Relaxed structures from a DFT study of a vacancy of C next to interstitial H in SiC (P63mc); 4H polytype

They can include metastable forms, forms that only their symmetry keeps from distorting, and reference structures, such as a clean host or a free molecule. Many lattices were held, and may come from another functional. Learned potentials proposed many of the starting structures, and made any amorphous part.

A supercell with the defect (47 C, 1 H and 48 Si atoms, charge +1), relaxed in r2SCAN:
96
Lattice="9.2337 5.3311 0 -9.2337 5.3311 0 0 5.3311 10.0772" pbc="T T T"
Si -4.608 2.661 0.003
Si 1.546 2.667 0.011
Si -6.136 5.323 0.021
Si 3.078 5.322 0.004
Si -4.615 7.993 0
Si 1.564 7.987 0.013
Si 0.017 10.654 0.008
C -1.538 2.651 1.866
C 1.536 2.673 1.907
C -6.156 5.331 1.904
C -3.088 5.333 1.876
C -0.008 5.335 1.886
C 3.073 5.328 1.902
C 6.157 5.336 1.877
C -4.62 7.998 1.89
C -1.55 8.005 1.881
C 1.551 7.997 1.893
C 4.619 7.994 1.892
C -0.006 10.667 1.894
Si 0 1.778 2.524
Si -4.622 4.439 2.519
Si -1.56 4.432 2.47
Si 1.529 4.449 2.523
Si 4.617 4.442 2.52
Si -6.156 7.11 2.528
Si -3.082 7.109 2.51
Si -0.003 7.131 2.479
Si 3.082 7.106 2.528
Si 6.157 7.109 2.517
Si -1.544 9.781 2.515
Si 1.538 9.773 2.525
C -1.586 4.43 4.362
C -6.165 7.116 4.422
C -3.085 7.111 4.406
C 3.077 7.106 4.422
C 6.16 7.119 4.417
C -0.015 7.153 4.369
C -4.626 9.779 4.417
C -1.55 9.79 4.407
C 1.529 9.766 4.422
C 4.599 9.772 4.41
C -0.001 12.444 4.419
C 1.495 4.469 4.468
Si -0.096 5.384 4.832
Si -3.112 5.335 5.012
Si -4.622 8.001 5.037
Si -1.559 8.025 5.011
Si 1.536 7.985 5.039
Si 4.616 7.999 5.04
Si 7.703 8.006 5.038
Si -3.083 10.678 5.037
Si -0.004 10.665 5.039
Si 3.063 10.661 5.038
Si 3.074 5.341 5.055
Si -7.705 7.997 5.056
H -0.71 5.73 6.307
C 1.498 7.906 6.929
C -4.6 7.987 6.926
C -1.548 8.034 6.904
C 4.625 7.991 6.928
C -6.118 10.636 6.936
C 3.058 10.631 6.927
C -3.059 10.694 6.925
C 0.01 10.659 6.927
C 6.117 10.654 6.906
C 1.582 13.308 6.938
C -1.48 13.412 6.928
Si -1.685 6.304 7.514
Si 1.566 6.089 7.634
Si 3.066 8.841 7.562
Si -6.121 8.868 7.564
Si -3.084 8.914 7.558
Si 0.005 8.876 7.558
Si 6.165 8.889 7.559
Si 1.545 11.537 7.565
Si 4.586 11.543 7.561
Si -4.602 11.556 7.565
Si -1.507 11.583 7.559
Si 0.131 14.259 7.632
C -1.516 6.204 9.389
C -3.071 8.885 9.447
C 0.009 8.883 9.449
C 6.159 8.882 9.447
C -1.531 11.557 9.449
C 1.56 6.214 9.503
C -6.142 8.883 9.458
C 3.078 8.877 9.455
C 1.547 11.547 9.457
C 4.618 11.545 9.453
C -4.611 11.55 9.454
C 0.021 14.204 9.497
Si -1.526 7.997 10.054
Si -3.074 10.666 10.066
Si 0.007 10.664 10.067
Si 6.156 10.65 10.062
Si -1.537 13.327 10.075

A supercell with the defect (79 C, 1 H and 80 Si atoms, charge +1), relaxed in PBEsol:
160
Lattice="-6.1558 10.6622 0 7.6948 -2.6655 -10.0772 -12.3116 -5.3311 0" pbc="T T T"
Si 1.549 -2.669 -10.074
Si -3.074 -0.003 -10.063
Si 0.022 -0.012 -10.051
Si 3.087 -0.006 -10.075
Si 1.561 2.653 -10.051
Si 0.007 5.329 -10.06
Si 3.079 5.327 -10.076
Si -1.522 2.656 -10.048
C -6.17 -5.324 -8.212
C -3.089 -5.323 -8.2
C -7.697 -2.662 -8.191
C -1.53 -2.658 -8.206
C 1.541 -2.669 -8.187
C 4.62 -2.669 -8.189
C -4.628 -2.65 -8.212
C -9.236 0.003 -8.187
C -6.161 0.01 -8.191
C -3.079 0.002 -8.179
C 0.006 -0.004 -8.171
C 3.077 -0.002 -8.188
C -10.774 2.655 -8.209
C -7.699 2.676 -8.183
C -4.613 2.669 -8.192
C -1.542 2.668 -8.171
C 1.544 2.662 -8.171
C -6.162 5.331 -8.182
C -3.078 5.324 -8.192
C 0 5.332 -8.176
Si -4.645 -6.229 -7.62
Si 0 -3.552 -7.559
Si -6.16 -3.549 -7.575
Si -3.084 -3.522 -7.618
Si -7.698 -0.885 -7.56
Si -4.624 -0.878 -7.563
Si -1.539 -0.889 -7.553
Si 4.611 -0.89 -7.566
Si -9.237 1.779 -7.561
Si -6.159 1.785 -7.558
Si 3.081 1.774 -7.552
Si -4.62 4.443 -7.554
Si 1.54 4.442 -7.55
Si -7.708 4.452 -7.565
Si -3.076 7.106 -7.559
Si 0.002 7.109 -7.554
Si 1.543 -0.893 -7.549
Si -3.079 1.777 -7.549
Si 0.003 1.775 -7.547
Si -1.538 4.444 -7.546
C -7.71 -6.22 -5.671
C -9.236 -3.555 -5.66
C -6.163 -3.548 -5.676
C -3.095 -3.496 -5.735
C -10.774 -0.886 -5.658
C -7.699 -0.881 -5.664
C -4.629 -0.869 -5.669
C -1.544 -0.899 -5.655
C 1.536 -0.894 -5.658
C -12.305 1.787 -5.655
C -9.237 1.786 -5.663
C -6.167 1.797 -5.662
C -3.08 1.778 -5.657
C -0.003 1.772 -5.656
C -10.829 4.429 -5.738
C -4.631 4.444 -5.659
C -1.54 4.446 -5.655
C -6.161 7.106 -5.663
C -3.078 7.106 -5.664
C -7.741 4.473 -5.623
Si -9.335 5.391 -5.275
Si -6.182 -5.326 -5.071
Si -4.635 -2.641 -5.069
Si -7.702 -2.659 -5.046
Si -1.546 -2.682 -5.043
Si -12.309 0.008 -5.037
Si -9.237 0.006 -5.04
Si -6.165 0.014 -5.043
Si -3.078 -0.001 -5.039
Si -0.004 -0.009 -5.038
Si 3.07 -0.001 -5.042
Si -10.764 2.682 -5.043
Si -7.709 2.675 -5.029
Si -4.616 2.666 -5.035
Si -1.537 2.667 -5.036
Si 1.537 2.665 -5.039
Si -6.165 5.34 -5.025
Si -3.081 5.332 -5.036
Si -4.616 7.992 -5.039
Si -1.539 7.998 -5.04
H -9.878 5.695 -3.821
C -9.238 -5.337 -3.153
C -10.774 -2.672 -3.151
C -7.697 -2.663 -3.154
C -4.614 -2.653 -3.169
C -9.228 0.011 -3.151
C -6.149 0.001 -3.153
C -3.068 -0.018 -3.15
C -13.841 2.671 -3.151
C -12.326 5.328 -3.171
C -12.291 0.028 -3.149
C -0.012 -0.034 -3.15
C -4.594 2.65 -3.149
C -7.665 2.666 -3.144
C -1.525 2.667 -3.149
C -10.711 2.759 -3.147
C -6.137 5.303 -3.139
C -3.07 5.328 -3.15
C -7.74 7.893 -3.148
C -4.617 7.981 -3.15
Si -10.781 -4.457 -2.522
Si -7.716 -4.435 -2.519
Si -12.3 -1.765 -2.524
Si -9.238 -1.774 -2.523
Si -6.172 -1.768 -2.516
Si -3.067 -1.794 -2.514
Si -13.844 0.894 -2.523
Si -10.743 0.931 -2.52
Si -7.687 0.886 -2.512
Si -4.602 0.876 -2.516
Si -1.534 0.882 -2.522
Si -15.389 3.55 -2.517
Si -6.118 3.531 -2.509
Si -12.3 3.559 -2.515
Si -3.064 3.551 -2.521
Si -4.605 6.211 -2.51
Si -10.88 6.281 -2.528
Si -6.172 8.835 -2.52
Si -9.122 3.617 -2.43
Si -7.689 6.088 -2.43
C -10.751 6.205 -0.656
C -10.772 -4.445 -0.63
C -12.309 -1.771 -0.632
C -9.229 -1.776 -0.629
C -6.15 -1.785 -0.624
C -13.851 0.894 -0.632
C -10.763 0.898 -0.63
C -7.681 0.887 -0.624
C -4.608 0.882 -0.623
C -1.535 0.886 -0.63
C -9.215 3.541 -0.567
C -6.145 3.548 -0.616
C -15.39 3.555 -0.623
C -12.304 3.552 -0.624
C -3.076 3.555 -0.63
C -13.846 6.218 -0.627
C -7.673 6.209 -0.566
C -4.611 6.215 -0.619
C -9.224 8.877 -0.623
C -6.158 8.871 -0.63
Si -10.773 -2.664 -0.017
Si -7.696 -2.667 0.001
Si -15.384 -0.001 -0.002
Si -12.312 0.009 -0.02
Si -9.224 0.005 -0.012
Si -3.07 -0.003 -0.001
Si 0 -0.011 -0.017
Si -13.852 2.667 -0.002
Si -1.54 2.668 -0.018
Si -15.392 5.332 -0.001
Si -12.313 5.32 -0.004
Si -10.761 7.999 -0.002

A supercell with the defect (79 C, 1 H and 80 Si atoms, charge +1), relaxed in RPBE:
160
Lattice="-6.1558 10.6622 0 7.6948 -2.6655 -10.0772 -12.3116 -5.3311 0" pbc="T T T"
Si -0.001 -5.333 -10.076
Si 1.549 -2.669 -10.074
Si -3.074 -0.003 -10.064
Si 0.022 -0.012 -10.052
Si 3.088 -0.006 -10.075
Si 1.561 2.653 -10.052
Si 0.007 5.328 -10.061
Si 3.079 5.327 -10.076
Si -1.522 2.656 -10.048
C -6.17 -5.325 -8.211
C -3.089 -5.323 -8.2
C -7.697 -2.661 -8.191
C -1.53 -2.658 -8.205
C 1.541 -2.669 -8.187
C 4.62 -2.669 -8.189
C -4.628 -2.65 -8.212
C -9.236 0.003 -8.187
C -6.161 0.01 -8.191
C -3.079 0.002 -8.179
C 0.006 -0.004 -8.171
C 3.077 -0.002 -8.188
C -10.774 2.656 -8.209
C -7.699 2.676 -8.183
C -4.612 2.669 -8.193
C -1.542 2.668 -8.171
C 1.544 2.662 -8.171
C -6.162 5.33 -8.182
C -3.078 5.323 -8.192
C 0 5.332 -8.176
Si -4.645 -6.229 -7.618
Si 0 -3.552 -7.559
Si -6.16 -3.549 -7.576
Si -3.084 -3.523 -7.617
Si -7.698 -0.884 -7.56
Si -4.624 -0.877 -7.563
Si -1.539 -0.89 -7.552
Si 4.611 -0.891 -7.566
Si -9.237 1.779 -7.56
Si -6.159 1.785 -7.558
Si 3.081 1.774 -7.552
Si -4.62 4.443 -7.554
Si 1.54 4.442 -7.55
Si -7.708 4.452 -7.563
Si -3.076 7.105 -7.559
Si 0.002 7.109 -7.553
Si 1.543 -0.893 -7.549
Si -3.079 1.777 -7.549
Si 0.002 1.775 -7.546
Si -1.539 4.444 -7.546
C -7.71 -6.22 -5.672
C -9.236 -3.555 -5.66
C -6.163 -3.547 -5.676
C -3.095 -3.497 -5.734
C -10.774 -0.886 -5.658
C -7.699 -0.881 -5.665
C -4.629 -0.869 -5.669
C -1.544 -0.9 -5.654
C 1.536 -0.894 -5.658
C -12.305 1.787 -5.655
C -9.237 1.786 -5.663
C -6.167 1.798 -5.662
C -3.08 1.778 -5.657
C -0.003 1.772 -5.656
C -10.829 4.43 -5.736
C -4.631 4.444 -5.659
C -1.54 4.446 -5.655
C -6.161 7.106 -5.663
C -3.078 7.106 -5.664
C -7.742 4.474 -5.621
Si -9.337 5.392 -5.271
Si -6.183 -5.326 -5.071
Si -4.635 -2.64 -5.07
Si -7.702 -2.659 -5.046
Si -1.546 -2.682 -5.042
Si -12.309 0.008 -5.037
Si -9.237 0.006 -5.04
Si -6.165 0.014 -5.043
Si -3.078 -0.001 -5.039
Si -0.004 -0.009 -5.038
Si 3.07 -0.001 -5.042
Si -10.764 2.682 -5.042
Si -7.71 2.676 -5.028
Si -4.616 2.666 -5.035
Si -1.537 2.667 -5.036
Si 1.537 2.665 -5.039
Si -6.165 5.34 -5.025
Si -3.081 5.331 -5.036
Si -4.616 7.992 -5.039
Si -1.539 7.998 -5.041
H -9.874 5.693 -3.824
C -9.238 -5.337 -3.153
C -10.774 -2.672 -3.151
C -7.697 -2.663 -3.154
C -4.613 -2.654 -3.169
C -9.228 0.011 -3.151
C -6.149 0.001 -3.153
C -13.841 2.672 -3.151
C -12.324 5.328 -3.171
C -12.29 0.029 -3.149
C -3.068 -0.019 -3.15
C -0.012 -0.035 -3.149
C -4.594 2.649 -3.149
C -7.665 2.668 -3.143
C -1.525 2.667 -3.149
C -10.709 2.762 -3.146
C -6.139 5.303 -3.139
C -3.07 5.328 -3.149
C -7.741 7.89 -3.148
C -4.617 7.981 -3.15
Si -10.781 -4.457 -2.522
Si -7.715 -4.435 -2.519
Si -12.3 -1.765 -2.524
Si -9.238 -1.774 -2.523
Si -6.171 -1.769 -2.516
Si -3.067 -1.795 -2.514
Si -13.844 0.895 -2.523
Si -10.743 0.933 -2.52
Si -7.688 0.887 -2.512
Si -4.602 0.876 -2.516
Si -1.534 0.881 -2.522
Si -15.389 3.55 -2.517
Si -6.118 3.531 -2.509
Si -12.299 3.559 -2.516
Si -3.064 3.551 -2.52
Si -4.607 6.211 -2.509
Si -10.874 6.277 -2.532
Si -6.173 8.833 -2.52
Si -9.119 3.625 -2.43
Si -7.696 6.081 -2.43
C -10.749 6.204 -0.658
C -10.772 -4.445 -0.63
C -12.308 -1.771 -0.632
C -9.229 -1.776 -0.629
C -6.15 -1.785 -0.624
C -13.851 0.894 -0.632
C -10.763 0.899 -0.63
C -7.681 0.887 -0.624
C -4.608 0.882 -0.623
C -1.535 0.886 -0.63
C -9.215 3.541 -0.567
C -6.145 3.547 -0.616
C -15.39 3.556 -0.623
C -12.304 3.552 -0.625
C -3.076 3.555 -0.63
C -13.846 6.218 -0.627
C -7.674 6.209 -0.566
C -4.612 6.216 -0.619
C -9.225 8.877 -0.624
C -6.158 8.87 -0.63
Si -10.773 -2.664 -0.017
Si -15.384 -0.001 -0.003
Si -12.312 0.009 -0.02
Si -9.224 0.005 -0.012
Si -3.07 -0.004 -0.001
Si 0 -0.011 -0.017
Si -13.852 2.667 -0.002
Si -1.54 2.668 -0.018
Si -15.392 5.332 -0.001
Si -12.312 5.32 -0.005
Si -10.761 7.998 -0.003
